Relaxed structures from a DFT study of gaseous WCl5(OH); name: pentachloro(hydroxo)tungsten

They can include metastable forms and fragments. An ion may have rearranged or come apart. Learned potentials proposed many of the starting structures.

The cation of WCl5(OH) (5 Cl, 1 H, 1 O and 1 W atoms, charge +1, doublet), relaxed in ωB97X-D3(BJ):
8
pbc="F F F"
W 0.124 0.313 0.28
Cl 1.233 -1.673 -0.608
Cl -1.005 -1.837 0.588
Cl 1.182 -0.2 2.178
Cl 1.688 1.723 -0.337
Cl -1.427 1.468 1.317
O -0.721 0.33 -1.321
H -1.073 -0.125 -2.098

The anion of WCl5(OH) (5 Cl, 1 H, 1 O and 1 W atoms, charge -1, doublet), relaxed in ωB97X-D3(BJ):
8
pbc="F F F"
W -0.025 0.098 0.27
Cl 1.493 -1.451 -0.797
Cl -1.467 -1.669 0.876
Cl 1.158 -0.319 2.222
Cl 1.458 1.889 -0.135
Cl -1.548 1.6 1.163
O -0.731 0.189 -1.448
H -0.338 -0.336 -2.152
